Relaxed structures from a DFT study of AlH2Cl adsorbed on Al-terminated Al3Ti(110)

They can include metastable forms and reference structures, such as a clean host or a free molecule. Learned potentials proposed many of the starting structures, and made any amorphous part.

A slab (Al67ClH2Ti18), relaxed in rev-vdW-DF2 with the first 48 atoms held:
88
Lattice="10.842 0 0 -2.7105 12.9145 0 0 0 25" pbc="T T F"
Al 1.355 2.152 6
Al 4.066 2.152 6
Al 6.776 2.152 6
Al 9.487 2.152 6
Al -1.355 6.457 6
Al 1.355 6.457 6
Al 4.066 6.457 6
Al 6.776 6.457 6
Al -1.355 10.762 6
Al 1.355 10.762 6
Al 4.066 10.762 6
Al 6.776 10.762 6
Al 0 0 7.355
Ti 2.711 0 7.355
Al 5.421 0 7.355
Ti 8.132 0 7.355
Ti 0 4.305 7.355
Al 2.71 4.305 7.355
Ti 5.421 4.305 7.355
Al 8.132 4.305 7.355
Al 0 8.61 7.355
Ti 2.711 8.61 7.355
Al 5.421 8.61 7.355
Ti 8.131 8.61 7.355
Al 1.355 2.152 8.71
Al 4.066 2.152 8.71
Al 6.776 2.152 8.71
Al 9.487 2.152 8.71
Al -1.355 6.457 8.71
Al 1.355 6.457 8.71
Al 4.066 6.457 8.71
Al 6.776 6.457 8.71
Al -1.355 10.762 8.71
Al 1.355 10.762 8.71
Al 4.066 10.762 8.71
Al 6.776 10.762 8.71
Ti 0 0 10.066
Al 2.711 0 10.066
Ti 5.421 0 10.066
Al 8.132 0 10.066
Al 0 4.305 10.066
Ti 2.71 4.305 10.066
Al 5.421 4.305 10.066
Ti 8.132 4.305 10.066
Ti 0 8.61 10.066
Al 2.711 8.61 10.066
Ti 5.421 8.61 10.066
Al 8.131 8.61 10.066
Al 6.772 2.15 11.412
Al 1.351 2.153 11.413
Al 4.061 2.151 11.416
Al 9.483 2.155 11.412
Al -1.352 6.457 11.384
Al 1.361 6.466 11.429
Al 4.072 6.454 11.382
Al 6.782 6.451 11.405
Al -1.354 10.763 11.383
Al 1.362 10.753 11.428
Al 4.073 10.765 11.384
Al 6.782 10.769 11.407
Ti 2.749 8.61 12.713
Ti -0.007 4.324 12.796
Ti 5.42 4.306 12.783
Ti 8.14 8.61 12.77
Ti -0.006 12.897 12.795
Ti 5.42 12.912 12.784
Al 0.016 8.609 12.9
Al 5.451 8.611 12.912
Al 10.837 0.014 12.966
Al 2.71 4.328 13.025
Al 8.125 4.292 12.965
Al 2.709 12.889 13.025
Al 4.087 6.488 14.007
Al 9.452 6.457 14.025
Al 4.089 10.733 14.01
Al -1.39 10.764 14.025
Al 4.062 2.147 14.069
Al 1.359 2.152 14.069
Al 6.77 2.153 14.067
Al 9.488 2.158 14.07
Al 6.77 6.466 14.06
Al 6.77 10.755 14.064
Al 1.321 6.478 14.192
Al 1.322 10.739 14.189
Al 2.375 8.61 15.4
H 1.286 7.247 15.793
H 1.288 9.975 15.792
Cl 3.745 8.607 17.062

A slab (Al67ClH2Ti18), relaxed in rev-vdW-DF2 with the first 48 atoms held:
88
Lattice="10.842 0 0 -2.7105 12.9145 0 0 0 25" pbc="T T F"
Al 1.355 2.152 6
Al 4.066 2.152 6
Al 6.776 2.152 6
Al 9.487 2.152 6
Al -1.355 6.457 6
Al 1.355 6.457 6
Al 4.066 6.457 6
Al 6.776 6.457 6
Al -1.355 10.762 6
Al 1.355 10.762 6
Al 4.066 10.762 6
Al 6.776 10.762 6
Al 0 0 7.355
Ti 2.711 0 7.355
Al 5.421 0 7.355
Ti 8.132 0 7.355
Ti 0 4.305 7.355
Al 2.71 4.305 7.355
Ti 5.421 4.305 7.355
Al 8.132 4.305 7.355
Al 0 8.61 7.355
Ti 2.711 8.61 7.355
Al 5.421 8.61 7.355
Ti 8.131 8.61 7.355
Al 1.355 2.152 8.71
Al 4.066 2.152 8.71
Al 6.776 2.152 8.71
Al 9.487 2.152 8.71
Al -1.355 6.457 8.71
Al 1.355 6.457 8.71
Al 4.066 6.457 8.71
Al 6.776 6.457 8.71
Al -1.355 10.762 8.71
Al 1.355 10.762 8.71
Al 4.066 10.762 8.71
Al 6.776 10.762 8.71
Ti 0 0 10.066
Al 2.711 0 10.066
Ti 5.421 0 10.066
Al 8.132 0 10.066
Al 0 4.305 10.066
Ti 2.71 4.305 10.066
Al 5.421 4.305 10.066
Ti 8.132 4.305 10.066
Ti 0 8.61 10.066
Al 2.711 8.61 10.066
Ti 5.421 8.61 10.066
Al 8.131 8.61 10.066
Al 1.355 2.155 11.391
Al 4.067 2.155 11.395
Al 6.775 2.154 11.41
Al 9.487 2.154 11.407
Al -1.356 6.458 11.41
Al 1.355 6.457 11.41
Al 4.064 6.452 11.408
Al 6.778 6.453 11.409
Al -1.358 10.769 11.412
Al 1.358 10.77 11.412
Al 4.07 10.756 11.385
Al 6.773 10.757 11.386
Ti 2.711 0.003 12.75
Ti -0.001 4.303 12.789
Ti 5.423 4.298 12.789
Ti 2.72 8.609 12.773
Ti 8.121 8.611 12.772
Ti 5.421 12.911 12.77
Al 2.719 12.888 12.932
Al 8.123 12.884 12.932
Al 2.71 4.289 12.993
Al 8.132 4.305 12.975
Al 5.42 8.586 12.952
Al 0 8.657 13.017
Al 1.343 2.121 14.03
Al 4.079 2.123 14.033
Al 4.097 10.753 14.024
Al 6.745 10.751 14.026
Al 6.778 2.144 14.064
Al 9.486 2.145 14.061
Al -1.354 6.465 14.061
Al 1.356 6.464 14.062
Al 4.059 6.46 14.063
Al 6.78 6.46 14.065
Al -1.431 10.729 14.155
Al 1.43 10.731 14.151
Al 0.002 12.534 15.432
H 1.212 11.248 15.799
H -1.211 11.252 15.801
Cl 2.718 0.823 17.213

A slab (Al67ClH2Ti18), relaxed in rev-vdW-DF2 with the first 48 atoms held:
88
Lattice="10.842 0 0 -2.7105 12.9145 0 0 0 25" pbc="T T F"
Al 1.355 2.152 6
Al 4.066 2.152 6
Al 6.776 2.152 6
Al 9.487 2.152 6
Al -1.355 6.457 6
Al 1.355 6.457 6
Al 4.066 6.457 6
Al 6.776 6.457 6
Al -1.355 10.762 6
Al 1.355 10.762 6
Al 4.066 10.762 6
Al 6.776 10.762 6
Al 0 0 7.355
Ti 2.711 0 7.355
Al 5.421 0 7.355
Ti 8.132 0 7.355
Ti 0 4.305 7.355
Al 2.71 4.305 7.355
Ti 5.421 4.305 7.355
Al 8.132 4.305 7.355
Al 0 8.61 7.355
Ti 2.711 8.61 7.355
Al 5.421 8.61 7.355
Ti 8.131 8.61 7.355
Al 1.355 2.152 8.71
Al 4.066 2.152 8.71
Al 6.776 2.152 8.71
Al 9.487 2.152 8.71
Al -1.355 6.457 8.71
Al 1.355 6.457 8.71
Al 4.066 6.457 8.71
Al 6.776 6.457 8.71
Al -1.355 10.762 8.71
Al 1.355 10.762 8.71
Al 4.066 10.762 8.71
Al 6.776 10.762 8.71
Ti 0 0 10.066
Al 2.711 0 10.066
Ti 5.421 0 10.066
Al 8.132 0 10.066
Al 0 4.305 10.066
Ti 2.71 4.305 10.066
Al 5.421 4.305 10.066
Ti 8.132 4.305 10.066
Ti 0 8.61 10.066
Al 2.711 8.61 10.066
Ti 5.421 8.61 10.066
Al 8.131 8.61 10.066
Al 4.058 2.14 11.438
Al 1.348 2.153 11.376
Al 6.773 2.154 11.387
Al 9.481 2.157 11.403
Al -1.352 6.462 11.408
Al 1.359 6.459 11.412
Al 4.069 6.455 11.412
Al 6.779 6.455 11.411
Al -1.358 10.761 11.388
Al 1.351 10.768 11.421
Al 4.064 10.763 11.379
Al 6.774 10.758 11.409
Ti 8.122 0.001 12.77
Ti -0.003 4.31 12.779
Ti 5.426 4.289 12.792
Ti 2.718 8.626 12.786
Ti 8.133 8.612 12.782
Ti -0.032 12.909 12.754
Al 5.406 0.006 12.929
Al 10.81 0.002 12.916
Al 2.712 4.282 13.019
Al 8.134 4.318 12.963
Al 0.005 8.65 13.005
Al 5.428 8.594 12.964
Al 1.306 2.153 13.995
Al 6.8 2.153 14.03
Al -1.387 10.796 14.011
Al 4.094 10.752 14.014
Al 9.479 2.147 14.056
Al -1.35 6.462 14.062
Al 1.361 6.473 14.065
Al 4.062 6.457 14.068
Al 6.773 6.452 14.068
Al 6.776 10.766 14.066
Al 4.091 2.141 14.204
Al 1.376 10.786 14.168
Al 2.808 0.179 15.51
H 3.986 1.531 15.831
Cl 1.413 11.386 16.482
H 1.718 0.494 16.642

A slab (Al67ClH2Ti18), relaxed in rev-vdW-DF2 with the first 48 atoms held:
88
Lattice="10.842 0 0 -2.7105 12.9145 0 0 0 25" pbc="T T F"
Al 1.355 2.152 6
Al 4.066 2.152 6
Al 6.776 2.152 6
Al 9.487 2.152 6
Al -1.355 6.457 6
Al 1.355 6.457 6
Al 4.066 6.457 6
Al 6.776 6.457 6
Al -1.355 10.762 6
Al 1.355 10.762 6
Al 4.066 10.762 6
Al 6.776 10.762 6
Al 0 0 7.355
Ti 2.711 0 7.355
Al 5.421 0 7.355
Ti 8.132 0 7.355
Ti 0 4.305 7.355
Al 2.71 4.305 7.355
Ti 5.421 4.305 7.355
Al 8.132 4.305 7.355
Al 0 8.61 7.355
Ti 2.711 8.61 7.355
Al 5.421 8.61 7.355
Ti 8.131 8.61 7.355
Al 1.355 2.152 8.71
Al 4.066 2.152 8.71
Al 6.776 2.152 8.71
Al 9.487 2.152 8.71
Al -1.355 6.457 8.71
Al 1.355 6.457 8.71
Al 4.066 6.457 8.71
Al 6.776 6.457 8.71
Al -1.355 10.762 8.71
Al 1.355 10.762 8.71
Al 4.066 10.762 8.71
Al 6.776 10.762 8.71
Ti 0 0 10.066
Al 2.711 0 10.066
Ti 5.421 0 10.066
Al 8.132 0 10.066
Al 0 4.305 10.066
Ti 2.71 4.305 10.066
Al 5.421 4.305 10.066
Ti 8.132 4.305 10.066
Ti 0 8.61 10.066
Al 2.711 8.61 10.066
Ti 5.421 8.61 10.066
Al 8.131 8.61 10.066
Al 9.481 2.144 11.429
Al 1.352 2.153 11.384
Al 4.06 2.159 11.405
Al 6.77 2.156 11.381
Al -1.351 6.456 11.413
Al 1.358 6.455 11.413
Al 4.07 6.46 11.412
Al 6.781 6.458 11.416
Al -1.357 10.761 11.383
Al 1.35 10.755 11.408
Al 4.059 10.759 11.384
Al 6.77 10.772 11.428
Ti 8.093 0 12.713
Ti 2.702 0 12.77
Ti 0.007 4.286 12.796
Ti 5.421 4.304 12.783
Ti 2.711 8.612 12.784
Ti 8.138 8.627 12.795
Al 10.826 0.001 12.901
Al 2.68 12.913 12.912
Al 2.717 4.318 12.965
Al 8.132 4.282 13.025
Al 0.005 8.596 12.966
Al 5.422 8.635 13.025
Al 6.754 2.122 14.007
Al 1.389 2.153 14.025
Al -1.321 10.761 14.025
Al 4.041 10.791 14.009
Al 4.071 2.143 14.06
Al 1.354 6.452 14.07
Al 4.072 6.456 14.067
Al 6.78 6.463 14.069
Al 9.483 6.458 14.069
Al 1.361 10.77 14.064
Al 9.52 2.131 14.192
Al 6.808 10.786 14.19
Al 8.462 0 15.401
H 9.553 1.362 15.794
H 6.839 11.55 15.794
Cl 7.076 0.003 17.049

A slab (Al67ClH2Ti18), relaxed in rev-vdW-DF2 with the first 48 atoms held:
88
Lattice="10.842 0 0 -2.7105 12.9145 0 0 0 25" pbc="T T F"
Al 1.355 2.152 6
Al 4.066 2.152 6
Al 6.776 2.152 6
Al 9.487 2.152 6
Al -1.355 6.457 6
Al 1.355 6.457 6
Al 4.066 6.457 6
Al 6.776 6.457 6
Al -1.355 10.762 6
Al 1.355 10.762 6
Al 4.066 10.762 6
Al 6.776 10.762 6
Al 0 0 7.355
Ti 2.711 0 7.355
Al 5.421 0 7.355
Ti 8.132 0 7.355
Ti 0 4.305 7.355
Al 2.71 4.305 7.355
Ti 5.421 4.305 7.355
Al 8.132 4.305 7.355
Al 0 8.61 7.355
Ti 2.711 8.61 7.355
Al 5.421 8.61 7.355
Ti 8.131 8.61 7.355
Al 1.355 2.152 8.71
Al 4.066 2.152 8.71
Al 6.776 2.152 8.71
Al 9.487 2.152 8.71
Al -1.355 6.457 8.71
Al 1.355 6.457 8.71
Al 4.066 6.457 8.71
Al 6.776 6.457 8.71
Al -1.355 10.762 8.71
Al 1.355 10.762 8.71
Al 4.066 10.762 8.71
Al 6.776 10.762 8.71
Ti 0 0 10.066
Al 2.711 0 10.066
Ti 5.421 0 10.066
Al 8.132 0 10.066
Al 0 4.305 10.066
Ti 2.71 4.305 10.066
Al 5.421 4.305 10.066
Ti 8.132 4.305 10.066
Ti 0 8.61 10.066
Al 2.711 8.61 10.066
Ti 5.421 8.61 10.066
Al 8.131 8.61 10.066
Al 1.355 2.149 11.391
Al 9.486 2.149 11.395
Al 4.065 2.151 11.407
Al 6.778 2.151 11.41
Al 1.358 6.45 11.412
Al 9.484 6.449 11.412
Al 4.069 6.463 11.386
Al 6.773 6.463 11.385
Al -1.355 10.762 11.411
Al 1.356 10.761 11.41
Al 4.064 10.766 11.409
Al 6.777 10.767 11.408
Ti 0 4.301 12.749
Ti 2.712 0.002 12.789
Ti 8.13 0.007 12.789
Ti 5.421 4.308 12.77
Ti 2.721 8.609 12.772
Ti 8.122 8.61 12.773
Al 2.719 4.335 12.932
Al 8.123 4.332 12.932
Al 0 0.015 12.993
Al 5.42 0 12.975
Al 0 8.562 13.018
Al 5.422 8.633 12.952
Al 1.367 2.183 14.03
Al 9.473 2.182 14.033
Al 4.098 6.468 14.026
Al 6.746 6.466 14.024
Al 4.067 2.16 14.061
Al 6.775 2.161 14.064
Al -1.356 10.756 14.063
Al 1.354 10.755 14.061
Al 4.063 10.759 14.065
Al 6.783 10.76 14.064
Al 1.432 6.491 14.155
Al 9.413 6.486 14.153
Al 0.003 4.684 15.431
H -1.211 5.966 15.801
H 1.213 5.969 15.8
Cl 0.014 3.475 17.21
